Relaxed surfaces of Ge2Se3S (I212121)

Miller indices refer to the conventional cell with roughly a = 5.8 Å, b = 5.5 Å, c = 19.3 Å. A slab's termination, or an adsorbate's site, needn't be the most stable one. Unless it was free, the lattice is the bulk crystal's, which may come from another functional.

A (101) slab (16 Ge, 8 S and 24 Se atoms), relaxed in r2SCAN+rVV10 with the first 14 atoms held:
48
Lattice="10.4618 0 0 -2.8655 10.5689 0 0 0 24.9066" pbc="T T F"
Ge 1.664 4.706 10.72
Ge 0.231 9.99 10.72
S 6.434 1.745 11.032
S 5.002 7.029 11.032
Se 3.54 3.729 11.817
Se 2.107 9.013 11.817
Se 1.956 0.581 12.453
Se 0.523 5.865 12.453
Se 9.46 2.498 13.089
Se 8.027 7.782 13.089
S 6.531 4.607 13.875
S 5.099 9.892 13.875
Ge 0.124 4.288 14.187
Ge -1.309 9.573 14.187
Se 8.701 5.701 7.076
Se 6.843 7.077 7.643
Se 7.984 2.106 7.662
S 4.971 4.141 8.389
S 3.695 9.443 8.374
Ge 7.761 9.641 8.525
Ge 8.832 4.025 8.818
Se 3.388 0.982 8.95
Se 1.989 6.29 8.961
Se 0.477 3.11 9.395
Ge 7.57 0.602 9.459
Ge 5.99 5.775 9.505
Se -0.989 8.311 9.691
Ge 4.649 2.649 10.029
Ge 3.229 7.986 10.014
Se 6.562 10.302 10.563
Se 7.833 4.992 10.71
Se 5.124 1.417 14.189
Se 3.531 6.651 14.339
Ge 9.059 0.999 14.87
Ge 7.565 6.336 14.901
Se 1.993 3.457 15.267
Ge 6.318 3.017 15.397
Ge 4.693 8.342 15.449
Se 0.542 8.789 15.484
Se -0.939 5.533 15.939
Se 0.494 0.157 15.961
Ge 4.743 0.08 16.081
Ge 2.845 5.479 16.387
S 8.036 2.149 16.504
S 6.419 7.329 16.548
Se 3.58 9.431 17.247
Se 4.923 3.718 17.258
Se 4.006 1.594 17.823

A (100) slab (16 Ge, 8 S and 24 Se atoms), relaxed in r2SCAN+rVV10 with the first 16 atoms held:
48
Lattice="5.4752 0 0 0 19.3615 0 0 0 25.4982" pbc="T T F"
Ge 4.106 10.938 11.314
Ge 1.369 13.404 11.314
Ge 4.106 15.638 11.314
Ge 1.369 18.104 11.314
Se 2.786 0 12.749
Se 5.41 2.436 12.69
Se 0.065 7.244 12.69
Se 2.689 9.681 12.749
S 2.738 14.521 12.702
S 2.738 4.84 12.797
Se 0.065 12.117 12.808
Se 5.41 16.925 12.808
Ge 1.369 1.257 14.184
Ge 4.106 3.723 14.184
Ge 1.369 5.957 14.184
Ge 4.106 8.423 14.184
Se 5.197 7.427 6.903
Se 3.16 0.781 7.033
S 2.242 4.756 7.089
Se 4.921 2.372 7.176
Ge 3.557 8.828 8.277
Ge 1.006 6.247 8.392
Ge 3.651 4.05 8.636
Ge 1.434 1.41 8.663
Se 0.027 19.146 9.616
S 5.235 4.982 9.812
Se 2.653 12.118 9.834
Se 2.835 16.952 9.819
Se 2.468 7.201 9.9
Se 5.326 9.589 9.872
S 0.003 14.532 9.934
Se 2.541 2.729 10.234
Se 2.935 12.41 15.265
S 5.473 4.851 15.564
Se 3.007 16.882 15.599
Se 0.15 19.27 15.626
Se 2.822 2.437 15.664
Se 2.64 7.271 15.679
S 0.241 14.663 15.687
Se 5.448 9.466 15.882
Ge 4.041 11.091 16.835
Ge 1.824 13.731 16.862
Ge 4.469 15.928 17.106
Ge 1.919 18.509 17.221
Se 0.554 12.052 18.322
S 3.233 14.437 18.41
Se 2.315 10.462 18.465
Se 0.279 17.108 18.595

A (110) slab (12 Ge, 6 S and 18 Se atoms), relaxed in r2SCAN+rVV10 with the first 18 atoms held:
36
Lattice="7.9326 0 0 -3.9663 9.6807 0 0 0 25.856" pbc="T T F"
Se 5.225 0 10.912
Ge -0.758 3.723 10.947
S 1.191 4.84 10.914
Ge -0.758 8.423 10.947
Se 1.192 0 10.982
S 5.226 4.84 10.98
Se 3.304 7.244 12.84
Ge 5.285 1.257 12.928
Se -0.576 2.436 12.922
Se 3.215 2.436 12.934
Ge 5.285 5.957 12.928
Se -0.666 7.244 13.016
Se 1.446 0 14.874
Se 5.346 0 14.944
Ge 3.396 3.723 14.909
S 1.447 4.84 14.942
S 5.345 4.84 14.876
Ge 3.396 8.423 14.909
S 1.213 4.61 7.33
Se 2.368 1.293 7.396
Se 3.489 8.649 7.567
Ge 2.875 3.48 8.409
Ge 0.594 0.739 8.807
Se -0.712 7.404 8.798
Se 6.804 2.414 9.007
Ge 1.195 6.066 8.999
Se 3.408 6.981 9.204
Se -0.553 7.241 16.638
Ge 1.586 1.268 16.925
Se 3.668 2.417 16.859
Ge 1.41 5.923 16.86
Se 3.346 7.294 17.054
Se -0.124 2.916 17.52
S 1.127 4.394 18.537
Se 1.836 0.022 18.928
Ge -0.459 7.989 18.882

A (101) slab (16 Ge, 8 S and 24 Se atoms), relaxed in r2SCAN+rVV10 with the first 14 atoms held:
48
Lattice="10.4618 0 0 -2.8655 10.5689 0 0 0 24.9066" pbc="T T F"
Ge 4.662 2.682 10.655
Ge 3.229 7.967 10.655
Se 7.955 5.06 11.087
Se 6.522 10.345 11.087
Ge 1.664 4.706 11.356
Ge 0.231 9.99 11.356
S 6.434 1.745 11.668
S 5.002 7.029 11.668
Se 3.54 3.729 12.453
Se 2.107 9.013 12.453
Se 1.956 0.581 13.089
Se 0.523 5.865 13.089
Se 9.46 2.498 13.725
Se 8.027 7.782 13.725
Se -1.265 5.385 7.116
Se -1.818 9.355 7.228
Se -0.339 7.533 7.347
Se 8.037 2.121 8.172
Se 6.36 7.29 8.301
S 4.958 4.12 8.999
S 3.539 9.511 9.015
Ge 9.016 4.09 9.204
Ge 7.625 8.978 9.423
Se 3.365 0.984 9.589
Se 2.02 6.263 9.58
Ge 7.488 0.662 9.989
Se 0.496 3.055 10.113
Ge 5.959 5.824 10.055
Se -1.034 8.094 10.707
Ge 0.272 4.252 14.787
Ge -1.173 9.55 14.785
Se 5.015 1.512 14.869
S 6.043 4.852 14.926
S 5.018 9.662 15.057
Ge 9.066 0.948 15.498
Ge 7.673 6.448 15.666
Se 0.743 8.654 15.774
Se 2.267 3.475 15.891
Ge 6.252 2.905 16.263
Ge 2.591 10.207 16.345
Ge 4.023 5.064 16.393
Se 0.624 0.257 16.518
Se -0.873 5.346 16.528
Se 3.385 7.179 16.979
S 8.08 2.078 17.189
Ge 5.281 8.831 17.375
S 7.086 7.366 17.534
Se 5.058 3.769 18.098

A (101) slab (16 Ge, 8 S and 24 Se atoms), relaxed in r2SCAN+rVV10 with the first 14 atoms held:
48
Lattice="5.4752 0 0 0 20.1944 0 0 0 24.9066" pbc="T T F"
Ge 1.369 2.837 10.72
Ge 4.106 12.934 10.72
S 0 6.667 11.032
S 2.738 16.764 11.032
Se 2.803 4.392 11.817
Se 0.065 14.489 11.817
Se 5.427 2.039 12.453
Se 2.689 12.137 12.453
Se 0.065 9.784 13.089
Se 2.803 19.881 13.089
S 2.738 7.509 13.875
S 0 17.607 13.875
Ge 1.369 1.242 14.187
Ge 4.106 11.339 14.187
Se 5.146 20.077 7.031
Se 0.116 8.327 7.622
Se 2.926 18.414 7.68
S 2.713 5.914 8.383
S 0.097 16.076 8.376
Ge 3.89 9.823 8.583
Ge 1.154 19.813 8.782
Se 2.723 13.672 8.928
Se 5.355 3.519 8.984
Ge 1.352 7.41 9.396
Se 2.678 1.303 9.466
Ge 4.184 17.45 9.489
Se 5.466 11.311 9.687
Ge 4.086 5.235 10.012
Ge 1.393 15.267 10.027
Se 2.701 8.957 10.544
Se 5.444 19.028 10.68
Se 2.706 15.342 14.226
Se 5.439 5.219 14.363
Ge 1.348 8.941 14.895
Ge 4.13 19.104 14.88
Se 2.729 2.865 15.219
Se 5.415 12.873 15.441
Ge 1.447 16.921 15.418
Ge 4.09 6.766 15.511
Se 2.618 10.657 15.922
Se 5.46 0.504 15.979
Ge 3.891 14.558 16.125
Ge 1.152 4.353 16.324
S 5.451 8.262 16.524
S 2.835 18.294 16.53
Se 0.189 15.957 17.226
Se 2.854 5.849 17.285
Se 2.408 14.293 17.876

A (001) slab (16 Ge, 8 S and 24 Se atoms), relaxed in r2SCAN+rVV10 with the first 26 atoms held:
48
Lattice="7.9326 0 0 0.3744 7.9238 0 0 0 33.2615" pbc="T T F"
Ge 1.132 2.971 11.931
Ge 5.285 6.933 11.931
S 1.073 1.023 13.048
S 4.97 0.958 13.048
S 1.191 4.92 13.048
S 5.226 4.985 13.048
Ge 3.022 0.99 14.165
Ge 7.175 4.952 14.165
Se 3.203 2.965 15.452
Se 6.994 2.978 15.452
Se 3.215 6.94 15.452
Se 7.356 6.927 15.452
Ge 1.132 2.971 16.631
Ge 5.285 6.933 16.631
Se 1.072 0.955 17.888
Se 4.971 1.026 17.888
Se 5.225 4.917 17.888
Se 1.192 4.988 17.888
Ge 6.988 0.99 19.146
Ge 3.209 4.952 19.146
Se 3.117 2.884 20.325
Se 7.079 3.059 20.325
Se 7.271 6.846 20.325
Se 3.3 7.021 20.325
Ge 5.098 2.971 21.612
Ge 1.319 6.933 21.612
Ge 1.319 6.933 6.754
Se 1.332 1.076 7.93
Se 0.932 4.867 7.93
Se 5.094 1.801 8.116
Se 5.102 4.142 8.116
Ge 3.139 1.229 9.47
Ge 7.058 4.714 9.47
Se 7.174 6.883 10.472
Se 3.397 6.983 10.472
Se 7.102 2.693 10.72
Se 3.094 3.25 10.72
S 4.816 1.067 22.674
S 5.381 4.876 22.674
S 0.806 0.815 22.974
S 1.457 5.128 22.974
Ge 6.668 0.893 23.892
Ge 3.529 5.05 23.892
Se 6.452 6.884 25.234
Se 4.119 6.982 25.234
Se 7.088 2.738 25.305
Se 3.109 3.205 25.305
Ge 5.098 2.971 26.662

A (001) slab (16 Ge, 8 S and 24 Se atoms), relaxed in r2SCAN+rVV10:
48
Lattice="5.7401 0 0 0 10.9505 0 0 0 33.2615" pbc="T T F"
Se 4.84 3.34 6.806
Se 0.9 4.873 6.806
Ge 2.87 9.582 8.052
Ge 2.87 4.106 8.164
Se 1.573 2.393 9.223
Se 4.167 5.82 9.223
Se 1.271 8.301 9.39
Se 4.469 10.862 9.39
Ge 3.034 1.26 10.682
Ge 2.706 6.953 10.682
S 4.317 2.79 11.72
S 1.423 5.423 11.72
S 1.555 0.027 11.831
S 4.185 8.186 11.831
Ge 2.87 4.106 12.839
Ge 2.87 9.582 12.977
Se 1.396 2.808 14.152
Se 4.344 5.405 14.152
Se 1.361 8.275 14.241
Se 4.379 10.888 14.241
Ge 2.885 1.409 15.373
Ge 2.855 6.804 15.373
Se 1.435 0.008 16.631
Se 4.305 2.834 16.631
Se 1.435 5.379 16.631
Se 4.305 8.204 16.631
Ge 5.725 1.409 17.889
Ge 0.015 6.804 17.889
Se 1.509 8.275 19.021
Se 4.231 10.888 19.021
Se 1.474 2.808 19.109
Se 4.266 5.405 19.109
Ge 0 9.582 20.284
Ge 0 4.106 20.423
S 1.315 0.027 21.431
S 4.425 8.186 21.431
S 4.293 2.79 21.541
S 1.447 5.423 21.541
Ge 5.576 1.26 22.58
Ge 0.164 6.953 22.58
Se 1.599 8.301 23.871
Se 4.141 10.862 23.871
Se 1.297 2.393 24.039
Se 4.443 5.82 24.039
Ge 0 4.106 25.097
Ge 0 9.582 25.209
Se 3.77 3.34 26.455
Se 1.97 4.873 26.455

A (101) slab (24 Ge, 12 S and 36 Se atoms), relaxed in r2SCAN+rVV10 with the first 30 atoms held:
72
Lattice="10.4618 0 0 -2.8655 10.5689 0 0 0 30.4099" pbc="T T F"
Se 3.54 3.729 11.817
Se 2.107 9.013 11.817
Se 1.956 0.581 12.453
Se 0.523 5.865 12.453
Se 9.46 2.498 13.089
Se 8.027 7.782 13.089
S 6.531 4.607 13.875
S 5.099 9.892 13.875
Ge 0.124 4.288 14.187
Ge -1.309 9.573 14.187
Se 4.977 1.417 14.456
Se 3.544 6.701 14.456
Ge 9.02 1.027 14.887
Ge 7.587 6.312 14.887
Se 2.052 3.342 15.205
Se 0.619 8.627 15.205
Ge 6.237 3.109 15.522
Ge 4.804 8.394 15.522
Se 0.5 0.203 15.954
Se -0.932 5.487 15.954
Ge 3.238 5.133 16.223
Ge 1.806 10.417 16.223
S 8.009 2.171 16.535
S 6.576 7.456 16.535
Se 5.114 4.156 17.321
Se 3.682 9.44 17.321
Se 3.53 1.008 17.957
Se 2.098 6.292 17.957
Se 0.573 2.925 18.593
Se -0.86 8.209 18.593
Se 8.668 5.705 7.086
Se 7.975 2.126 7.666
Se 6.801 7.059 7.662
S 3.689 9.463 8.332
S 4.925 4.112 8.399
Ge 7.744 9.62 8.54
Ge 8.818 4.037 8.834
Se 1.977 6.314 8.937
Se 3.334 0.928 8.971
Ge 7.554 0.608 9.446
Se 0.471 3.138 9.415
Ge 5.943 5.75 9.518
Se -1.03 8.261 9.714
Ge 4.604 2.604 10.028
Ge 3.204 8.026 9.978
Se 6.545 10.325 10.564
Ge 1.683 4.747 10.707
Se 7.773 4.947 10.73
Ge 0.194 9.926 10.751
S 6.365 1.663 11.033
S 4.978 7.091 10.995
S 8.122 5.105 19.408
S 6.752 10.283 19.369
Se 6.759 1.853 19.67
Ge 1.716 4.702 19.678
Ge 0.277 10 19.687
Se 5.121 7.078 19.851
Ge 0.19 1.426 20.377
Ge -1.278 6.793 20.436
Se 3.591 3.876 20.751
Ge 7.925 3.47 20.888
Ge 6.298 8.76 20.955
Se 2.146 9.224 20.966
Se 0.68 5.961 21.447
Se 2.097 0.596 21.464
Ge 6.347 0.518 21.559
Ge 4.422 5.9 21.889
S 9.626 2.581 22.009
S 8.025 7.777 22.077
Se 6.517 4.152 22.747
Se 5.178 9.872 22.734
Se 5.607 2.025 23.303
